Relaxed surfaces of Ti2AlTc (Pmma)

Miller indices refer to the conventional cell with roughly a = 4.4 Å, b = 3.2 Å, c = 8.7 Å. A slab's termination, or an adsorbate's site, needn't be the most stable one. Unless it was free, the lattice is the bulk crystal's, which may come from another functional.

A (001) slab (4 Al, 4 Tc and 8 Ti atoms), relaxed in PBEsol:
16
Lattice="3.1746 0 0 0 4.3721 0 0 0 29.8427" pbc="T T F"
Ti 1.587 1.093 7.441
Al 0 3.279 7.383
Tc 0 1.093 9.411
Ti 1.587 3.279 9.642
Ti 1.587 1.093 11.55
Tc 0 3.279 11.758
Al 0 1.093 13.739
Ti 1.587 3.279 13.8
Ti 1.587 1.093 16.043
Al 0 3.279 16.104
Tc 0 1.093 18.085
Ti 1.587 3.279 18.293
Ti 1.587 1.093 20.201
Tc 0 3.279 20.431
Ti 1.587 3.279 22.402
Al 0 1.093 22.46
